Relaxed structures: amorphous Ge48As14Te30Se8

A learned potential made each cell by melting and quenching, and DFT then relaxed it at 0 K.

A cell of the glass, with its volume free (14 As, 48 Ge, 8 Se and 30 Te atoms), relaxed in r2SCAN+rVV10:
100
Lattice="14.2019 0 0 0 14.2019 0 0 0 14.2019" pbc="T T T"
As 10.012 11.865 0.028
Ge 1.581 6.142 0.212
Te 5.102 13.899 0.213
Se 8.637 2.965 0.347
As 0.025 8.119 0.301
Ge 11.18 14.018 0.296
Te 4.622 3.856 0.413
Ge 11.859 10.233 0.499
Ge 4.043 6.802 0.715
Ge 7.784 10.904 0.707
Te 4.518 9.741 0.911
Ge 13.906 1.952 1.15
Ge 8.74 6.73 1.336
Ge 3.064 12.215 1.307
Ge 9.802 1.398 1.699
As 11.055 5.845 1.724
Te 13.026 12.939 1.769
Ge 6.839 3.585 1.854
Te 0.399 4.52 2.013
Ge 6.72 12.71 1.981
Te 2.029 0.959 2.151
Ge 8.614 9.059 2.163
As 14.161 7.665 2.736
As 10.847 9.739 2.849
As 7.076 5.764 2.919
Ge 7.949 0.391 2.986
As 5.958 1.833 3.293
Te 3.472 6.535 3.348
Te 11.491 2.553 3.366
As 11.779 7.519 3.422
Ge 2.632 3.708 3.508
Ge 4.927 9.71 3.57
Te 0.759 9.962 3.82
Te 5.242 12.301 4.066
As 7.342 9.267 4.233
Ge 12.345 13.973 4.226
Ge 0.636 0.427 4.339
As 9.012 5.518 4.454
Ge 3.043 8.654 4.935
Te 8.952 13.884 5.234
Te 0.661 2.901 5.393
Ge 9.729 10.557 5.495
Ge 10.119 1.987 5.606
Ge 6.199 2.746 5.576
Te 2.209 13.051 5.694
Ge 8.096 7.422 5.783
Ge 8.4 3.708 5.99
Te 12.303 11.72 6.136
Te 4.529 4.662 6.241
Ge 13.683 9.168 6.266
Se 10.191 8.38 6.545
As 5.353 0.79 6.835
Te 0.609 6.289 6.796
Te 5.168 9.26 7.303
Te 7.978 11.648 7.639
Te 11.572 1.569 7.714
Ge 1.555 2.116 7.766
Ge 12.499 5.078 7.774
Ge 0.917 13.892 7.831
Ge 6.694 6.888 7.926
Ge 4.084 2.609 8.083
Te 1.038 10.251 8.209
Ge 12.594 13.308 8.274
As 7.17 0.868 8.489
Te 8.512 4.514 8.47
Se 4.475 12.408 8.572
Ge 3.012 8.492 8.729
Ge 10.151 12.597 8.881
Ge 14.017 3.391 9.036
Ge 6.37 3.107 9.335
Ge 0.848 7.224 9.307
Ge 6.616 10.189 9.425
Se 8.198 8.207 9.626
Ge 2.473 13.15 9.691
Te 12.146 6.79 9.907
Ge 5.665 13.907 10.049
Te 1.848 4.714 10.196
As 10.722 10.597 10.335
Te 5.191 5.854 10.4
Te 3.595 1.201 10.743
Ge 12.968 2.081 11.085
Te 9.351 14.193 11.123
Te 3.324 9.174 11.343
Te 12.795 11.767 11.498
Se 6.969 2.628 11.62
Ge 6.611 7.93 11.557
Ge 3.029 11.732 11.685
Ge 9.21 11.655 11.929
Ge 11.844 14.171 12.017
Se 11.254 3.435 12.089
Ge 12.549 5.43 12.097
Ge 5.432 12.52 12.153
Ge 6.112 4.645 12.528
Ge 0.711 4.807 12.518
As 7.014 10.652 12.517
Te 0.844 2.188 12.868
Te 8.323 6.152 12.964
Se 10.598 8.599 13.164
Se 1.615 12.259 13.503
Ge 12.087 6.946 13.985

A cell of the glass, with its volume free (14 As, 48 Ge, 8 Se and 30 Te atoms), relaxed in r2SCAN+rVV10:
100
Lattice="14.0418 0 0 0 14.0418 0 0 0 14.0418" pbc="T T T"
Ge 10.888 3.019 0.035
As 2.952 2.22 0.206
Ge 12.934 10.011 0.281
Te 0.221 13.078 0.388
Te 12.431 7.334 0.531
Se 5.868 6.489 0.662
Ge 6.725 9.088 0.948
Te 10.459 11.03 1.011
Te 6.751 12.077 1.074
Ge 11.527 13.524 1.229
Te 9.412 1.153 1.281
Ge 10.056 6.743 1.444
Ge 3.45 7.067 1.599
Ge 13.148 2.99 1.653
Te 6.626 3.132 1.737
Ge 4.194 11.952 1.882
As 4.53 9.391 2.142
Te 0.987 4.895 2.314
Ge 3.663 2.094 2.775
Te 8.377 8.23 2.967
As 5.96 1.009 3.236
Se 10.885 5.275 3.172
Se 1.302 8.612 3.239
Ge 13.562 11.049 3.348
Ge 13.332 7.054 3.471
Ge 13.793 1.418 3.622
Ge 9.601 10.634 3.597
Te 2.048 0.204 3.675
Ge 6.451 4.431 4.004
Te 12.046 13.451 4.018
Ge 2.767 4.119 4.231
Ge 8.892 4.903 4.441
Te 4.569 6.171 4.438
Ge 4.512 9.814 4.571
Te 11.789 9.415 4.73
Te 4.897 12.426 4.902
Te 9.732 2.406 5.09
Ge 6.106 2.368 5.365
Ge 2.168 9.272 5.396
Te 0.988 11.661 5.594
As 13.701 2.462 5.914
Ge 11.744 3.993 6.279
Ge 1.304 4.376 6.332
Se 9.27 6.331 6.31
Te 13.619 6.43 6.296
Te 6.358 9.005 6.288
Te 3.865 1.922 6.622
Ge 12.676 11.146 6.94
Te 8.854 12.56 6.918
Ge 7.982 2.509 7.017
Ge 6.324 11.54 6.981
Ge 1.599 7.8 7.445
As 0.431 1.062 7.772
Ge 8.263 4.896 7.912
Se 6.003 5.653 8.24
Te 2.964 12.43 8.377
As 12.612 13.634 8.486
Ge 8.514 0.651 8.582
As 11.519 3.542 8.731
Te 13.941 9.426 8.7
As 1.869 4.213 8.778
Ge 10.567 11.455 8.859
Se 9.898 9.048 8.984
Ge 4.73 1.965 9.078
Ge 10.87 1.254 9.35
Ge 13.881 2.916 9.335
As 5.33 11.872 9.3
Ge 7.397 9.162 9.382
Ge 6.269 0.116 9.579
Te 3.929 8.937 9.805
Ge 2.391 6.542 9.919
Ge 5.663 4.053 9.977
Ge 9.155 5.384 10.209
Ge 1.732 10.879 10.257
Se 2.81 1.742 10.487
Te 11.653 6.132 10.607
As 13.632 13.19 10.707
Te 9.251 12.512 11.048
As 7.645 7.254 11.087
Te 7.932 3.23 11.159
Ge 10.821 8.532 11.286
Ge 13.7 1.571 11.49
As 4.085 5.207 11.455
Ge 0.553 7.249 11.581
Ge 7.738 10.439 11.556
As 11.231 1.565 11.808
Se 12.45 10.149 11.829
Te 6.409 0.423 12.192
Ge 5.533 6.936 12.367
Ge 4.489 9.181 12.382
Ge 11.65 13.129 12.384
Ge 3.758 0.697 12.478
Te 0.511 4.744 12.509
Ge 5.757 11.596 12.649
As 8.879 8.584 12.794
Te 2.93 12.288 13.31
Te 2.136 8.516 13.482
Ge 2.851 4.75 13.751
Te 8.973 5.04 13.848
Ge 0.523 1.663 13.961

A cell of the glass, with its volume free (14 As, 48 Ge, 8 Se and 30 Te atoms), relaxed in r2SCAN+rVV10:
100
Lattice="14.2583 0 0 0 14.2583 0 0 0 14.2583" pbc="T T T"
Ge 14.08 12.959 0.007
Ge 5.575 7.038 0.056
Ge 3.171 7.425 0.544
Te 13.325 5.858 0.763
Te 13.274 1.043 0.905
As 7.477 8.3 1.153
Se 9.376 4.336 1.502
Te 2.85 9.865 1.486
Ge 13.012 8.545 1.559
Ge 1.325 3.363 1.814
Ge 11.578 3.363 2.037
Te 9.491 12.335 2.093
Se 3.595 2.269 2.211
Ge 2.273 5.783 2.208
Te 13.844 11.582 2.201
Ge 3.103 14.057 2.169
Te 5.68 13.266 2.498
Ge 5.891 10.43 2.617
As 11.203 7.317 3.005
Ge 11.946 13.377 3.042
Ge 8.974 8.322 3.161
Te 4.722 5.942 3.463
As 1.042 7.552 3.519
Ge 8.211 10.604 3.736
Te 10.576 1.628 3.92
Te 6.95 2.742 3.966
Ge 12.585 4.608 4.168
Ge 2.461 14.001 4.57
Ge 6.387 0.272 4.747
Ge 4.295 3.267 4.656
As 0.191 0.693 4.808
Te 0.653 3.257 4.799
Ge 3.173 7.683 4.804
Te 4.72 9.882 5.043
Ge 11.952 8.115 5.17
Ge 11.609 12.186 5.241
Ge 13.825 6.526 5.26
Te 8.258 6.886 5.288
Te 13.358 10.237 5.352
Se 1.776 11.937 5.531
Ge 9.302 11.444 5.798
Te 10.746 3.564 5.946
Te 4.3 0.675 6.283
Ge 5.963 7.892 6.545
Te 8.169 13.707 6.526
Ge 7.924 3.036 6.714
Ge 10.15 7.937 6.841
Se 5.977 4.565 6.968
As 3.269 6.746 7.014
Ge 0.214 0.299 7.293
Ge 0.91 6.117 7.329
Ge 1.725 3.727 7.572
Te 12.048 13.436 7.569
Ge 2.253 12.969 7.779
Ge 9.263 10.047 7.887
Te 11.138 6.121 8.425
Ge 12.628 10.902 8.418
Te 13.774 2.549 8.494
Ge 2.731 8.772 8.502
Te 6.793 9.557 8.509
Ge 9.044 4.538 8.818
Se 0.462 7.768 9.028
Ge 5.776 4.417 9.353
Te 0.855 11.4 9.538
Se 6.403 2.048 9.728
Te 2.708 1.163 9.865
Te 5.668 13.053 9.905
As 10.541 10.595 9.97
Te 3.368 4.722 10.184
Te 10.359 2.637 10.305
As 7.466 5.85 10.365
Ge 3.68 7.416 10.542
As 9.802 12.906 10.472
Ge 1.336 13.58 11.048
As 13.307 0.149 11.064
Se 13.006 5.509 11.134
Ge 4.835 0.791 11.465
Ge 7.615 12.622 11.547
Ge 8.018 2.316 11.554
As 8.008 8.865 11.673
Te 4.421 10.34 11.733
Ge 5.696 7.947 11.996
As 12.864 12.268 12.263
Ge 11.687 3.905 12.368
Ge 7.72 4.564 12.441
Ge 2.123 7.427 12.52
Se 0.608 9.28 12.548
Ge 13.448 2.037 12.78
Ge 0.436 5.625 12.816
As 10.713 13.255 12.772
Te 1.555 3.234 13.014
As 7.437 10.76 13.224
Te 7.642 0.435 13.271
Ge 2.405 10.673 13.306
As 2.122 13.114 13.374
Ge 9.822 5.236 13.619
Ge 9.107 7.673 13.638
Te 11.288 9.162 13.673
Ge 9.74 11.295 13.94
Te 5.667 4.445 14.033

A cell of the glass, with its volume free (14 As, 48 Ge, 8 Se and 30 Te atoms), relaxed in r2SCAN+rVV10:
100
Lattice="14.1433 0 0 0 14.1433 0 0 0 14.1433" pbc="T T T"
Se 13.861 4.262 0.067
Ge 2.646 1.464 0.225
Se 13.065 0.731 0.722
Ge 2.158 6.353 0.844
Ge 11.64 3.255 0.916
Te 6.103 12.408 0.858
Ge 0.286 12.759 0.919
Te 3.918 8.362 1.228
Ge 0.617 2.326 1.286
Te 10.201 5.672 1.275
Ge 13.792 6.648 1.272
Ge 7.369 2.314 1.427
As 10.841 9.407 1.971
Te 9.729 0.798 2.126
Te 4.423 1.699 2.093
Te 0.541 9.73 2.128
Ge 5.686 6.02 2.339
Ge 7.971 12.948 2.557
Ge 4.353 13.226 2.803
Te 3.28 4.837 3.126
Ge 8.994 10.733 3.053
Te 6.947 9.115 3.267
Ge 2.621 8.96 3.505
Te 7.208 3.925 3.604
Ge 12.545 10.283 3.563
Ge 0.644 2.068 3.731
Ge 9.858 4.504 3.731
Te 0.951 13.543 3.755
Te 13.687 5.957 3.855
Ge 11.233 0.566 4.312
Ge 1.957 6.701 4.434
Ge 12.681 12.658 4.418
Te 6.46 13.827 4.452
As 12.529 2.622 4.567
Te 10.012 7.153 4.671
Ge 4.167 10.433 4.872
Te 9.56 10.877 5.585
Ge 7.964 8.636 5.743
Ge 1.905 3.109 5.768
Ge 12.581 9.626 6.033
Te 3.42 0.918 6.179
Te 9.713 0.572 6.436
Te 2.133 11.354 6.512
Te 4.608 8.346 6.69
Se 12.737 11.967 6.724
Te 13.857 1.516 6.765
Ge 2.186 7.225 6.899
As 5.659 2.074 6.988
Ge 11.201 7.568 7.042
As 10.434 3.008 7.135
Ge 0.687 9.189 7.054
As 7.687 5.441 7.221
Te 12.976 5.61 7.177
Te 6.2 11.805 7.342
Ge 5.878 0.107 8.427
Ge 3.926 10.474 8.46
As 8.519 3.531 8.611
As 2.385 3.663 8.614
Ge 9.328 6.804 8.587
Ge 12.246 2.374 8.773
Ge 4.777 3.306 8.993
Te 5.738 5.735 8.976
Ge 1.972 6.009 9.126
Ge 0.881 0.441 9.256
Te 8.346 0.115 9.613
Te 0.168 9.766 9.578
Ge 13.676 5.908 9.702
Ge 7.435 11.749 9.729
Ge 12.277 8.041 9.795
Te 12.319 14.064 9.803
As 8.06 8.45 9.897
As 9.497 10.438 10.021
Se 2.354 12.78 10.097
As 9.914 4.904 10.174
Ge 4.436 13.861 10.404
Ge 1.242 2.589 10.558
As 13.176 3.669 10.693
Ge 4.697 2.059 11.177
Ge 3.04 6.803 11.252
Te 4.647 8.798 11.367
As 5.775 12.168 11.604
As 8.031 5.231 11.796
Ge 8.78 7.525 12.07
Ge 7.423 13.93 12.153
Ge 2.807 2.945 12.437
Te 11.481 7.725 12.465
Ge 9.314 10.878 12.51
Te 1.016 7.812 12.6
Te 13.217 11.547 12.624
Ge 11.682 14.13 12.611
Se 6.582 1.961 12.65
Se 10.587 2.691 12.874
Ge 2.809 9.815 13.144
Ge 3.477 5.217 13.181
As 9.35 13.118 13.361
Te 7.681 9.218 13.721
Ge 11.332 10.15 13.694
Ge 8.74 3.969 13.89
Se 2.42 13.322 13.855
Se 5.675 5.066 14.119

A cell of the glass, with its volume free (14 As, 48 Ge, 8 Se and 30 Te atoms), relaxed in r2SCAN+rVV10:
100
Lattice="14.0914 0 0 0 14.0914 0 0 0 14.0914" pbc="T T T"
Te 6.687 4.005 0.073
Ge 5.172 1.648 0.24
Ge 8.376 6.584 0.199
Ge 10.589 0.595 0.452
Te 10.329 8.55 0.527
As 13.702 9.989 0.554
Ge 12.762 1.932 0.697
Ge 2.671 13.665 1.01
As 10.589 12.291 1.158
As 4.638 7.611 1.263
Ge 1.964 9.897 1.254
Ge 12.72 7.932 1.533
As 8.643 1.61 1.555
Ge 12.967 12.02 1.689
Se 11.766 4.199 1.805
Ge 5.158 5.267 1.931
Se 6.928 10.591 2.001
Te 2.944 3.957 2.085
As 2.361 7.624 2.154
Ge 3.91 1.388 2.519
Ge 9.434 3.871 2.62
Ge 7.883 6.84 2.726
Te 3.026 11.69 2.757
Ge 6.118 8.564 2.973
Ge 9.816 8.359 3.185
Ge 8.389 0.118 3.449
Ge 13.666 5.132 3.387
Ge 8.672 10.511 3.592
As 10.11 12.477 3.555
Te 0.344 2.488 3.766
Se 6.088 13.489 3.784
Se 6.579 5.112 3.868
Ge 12.104 1.087 4.009
As 12.124 8.201 4.013
Te 13.804 12.965 4.017
Ge 2.584 8.183 4.564
As 11.712 5.925 4.912
Te 4.905 9.171 5.19
Te 9.65 3.569 5.341
Te 4.195 2.546 5.427
Ge 8.457 1.273 5.615
Te 1.988 5.833 5.635
Ge 6.034 0.739 5.81
Ge 8.317 10.202 6.015
Te 1.002 9.671 6.082
Te 10.954 10.319 6.412
Ge 0.984 2.344 6.464
Te 8.27 7.644 6.642
Te 12.397 1.438 6.742
Te 1.914 13.799 6.676
Ge 4.86 4.839 6.837
Ge 13.423 13.048 6.871
Ge 12.315 6.674 7.163
Ge 0.6 7.401 7.293
As 5.352 13.014 7.345
Te 9.422 13.747 7.451
Ge 7.507 11.928 7.608
Te 6.968 3.342 7.989
Ge 10.49 8.317 8.064
Se 12.466 4.701 8.459
Se 3.276 4.043 8.72
As 8.775 5.017 8.783
Te 5.438 7.476 8.848
Ge 12.015 12.077 8.888
Te 13.284 9.754 9.135
Te 3.206 10.848 9.249
Ge 1.905 0.736 9.28
As 5.697 0.077 9.551
As 1.178 7.41 9.704
Ge 3.25 6.162 9.783
Ge 7.275 10.898 9.853
Ge 5.302 2.754 10.145
Ge 9.382 9.616 10.116
Te 11.294 1.414 10.339
Ge 13.648 5.605 10.379
Ge 7.301 6.209 10.389
Ge 3.571 13.218 10.455
Te 14.058 13.364 10.455
Ge 9.521 3.456 10.584
Ge 5.202 9.558 10.672
As 0.478 3.408 10.949
Ge 0.971 10.716 10.982
Ge 7.474 13.119 10.999
Se 7.72 2.335 11.603
As 8.8 7.69 11.577
Ge 5.781 4.688 11.745
Te 10.86 11.271 11.683
Ge 12.151 6.949 11.927
Ge 9.812 13.789 12.003
Ge 12.617 2.712 12.313
Te 3.377 1.854 12.402
Te 3.434 5.989 12.385
Te 10.751 4.634 12.634
Ge 3.711 12.646 12.977
Se 7.043 8.364 13.083
Ge 1.7 3.901 13.151
Te 3.45 10.002 13.152
Te 6.315 13.304 13.518
Te 14.034 6.524 13.782
Te 0.194 13.556 14.077

A cell of the glass, with its volume free (14 As, 48 Ge, 8 Se and 30 Te atoms), relaxed in r2SCAN+rVV10:
100
Lattice="14.0156 0 0 0 14.0156 0 0 0 14.0156" pbc="T T T"
Te 8.436 7.536 0.114
Te 0.633 9.234 0.069
Te 12.225 11.93 0.209
Te 4.951 8.56 0.271
Ge 3.484 1.55 0.622
Te 5.809 12.264 0.573
Ge 10.292 13.844 0.613
Ge 3.713 3.994 0.805
Ge 12.648 7.599 1.065
Ge 0.211 4.235 1.549
Ge 3.201 11.6 1.547
Ge 6.36 6.628 1.594
Ge 12.651 2.374 1.861
As 13.862 0.253 2.296
Ge 8.601 0.975 2.283
Se 9.754 10.83 2.262
Ge 2.215 6.874 2.37
Ge 10.391 8.108 2.434
Ge 3.207 14.007 2.469
Te 9.779 5.14 2.65
As 13.849 6.288 2.823
Ge 6.85 13.118 2.915
As 3.676 4.958 3.095
As 4.44 10.201 3.4
As 1.709 3.502 3.495
Te 0.552 10.523 3.592
Ge 11.39 3.32 3.759
Te 6.928 2.753 3.92
Ge 2.511 8.79 3.909
Ge 7.9 10.996 3.945
As 1.506 1.007 3.98
As 4.946 0.064 4.189
Ge 12.37 13.358 4.183
Ge 11.052 11.137 4.333
As 7.422 8.592 4.42
Te 10.272 0.962 4.577
Ge 6.791 5.292 4.875
Te 11.633 8.482 4.961
Ge 4.032 11.981 5.047
As 0.72 4.343 5.603
Ge 1.561 11.694 5.737
Ge 12.176 4.738 5.752
Se 9.231 11.676 5.844
As 7.101 1.16 6.005
Ge 5.517 9.223 5.951
Ge 9.198 8.156 6.1
As 2.958 8.286 6.303
Te 9.072 5.516 6.48
Te 13.642 13.318 6.545
Se 5.183 4.636 6.625
Se 5.675 11.52 6.776
Se 3.212 1.332 6.863
Ge 1.296 6.466 6.916
Ge 5.345 2.309 7.213
Se 11.825 2.774 7.239
As 1.52 9.935 7.496
Ge 1.566 3.002 7.557
Ge 8.618 2.155 7.913
Te 5.796 7.709 8.312
Te 12.957 6.364 8.413
Ge 9.34 9.094 8.449
Te 9.948 13.924 8.463
Te 11.768 10.098 8.589
Te 2.706 5.106 8.786
Ge 7.407 5.43 8.765
Te 3.082 11.582 9.037
Ge 0.685 1.357 9.286
Ge 11.701 4.065 9.256
As 7.974 10.914 9.294
Te 6.401 1.942 9.633
Te 9.287 6.959 10.129
Ge 6.304 9.437 10.258
Ge 0.562 5.472 10.539
Ge 10.179 11.669 10.594
Se 13.474 3.124 10.692
Ge 12.165 8.365 10.694
Ge 0.967 11.623 10.744
Te 2.948 2.061 10.825
Te 9.58 3.473 10.781
Te 2.692 8.044 10.774
Te 12.91 13.373 10.764
Ge 10.493 0.929 10.876
Ge 4.676 14 10.861
Ge 4.154 10.272 11.301
Te 5.628 5.525 11.438
Ge 0.425 9.251 11.39
Ge 7.169 7.628 11.744
Te 8.768 13.492 12.397
Te 10.884 9.875 12.626
Te 2.227 12.603 12.817
Ge 1.556 1.981 13.123
Te 12.132 5.862 13.168
Ge 5.328 0.662 13.299
Ge 13.903 13.99 13.264
As 1.626 4.504 13.575
Te 7.226 2.464 13.811
Se 11.34 2.015 13.929
Ge 5.89 4.752 13.934
Ge 9.67 4.959 13.88
Ge 2.587 7.284 13.868
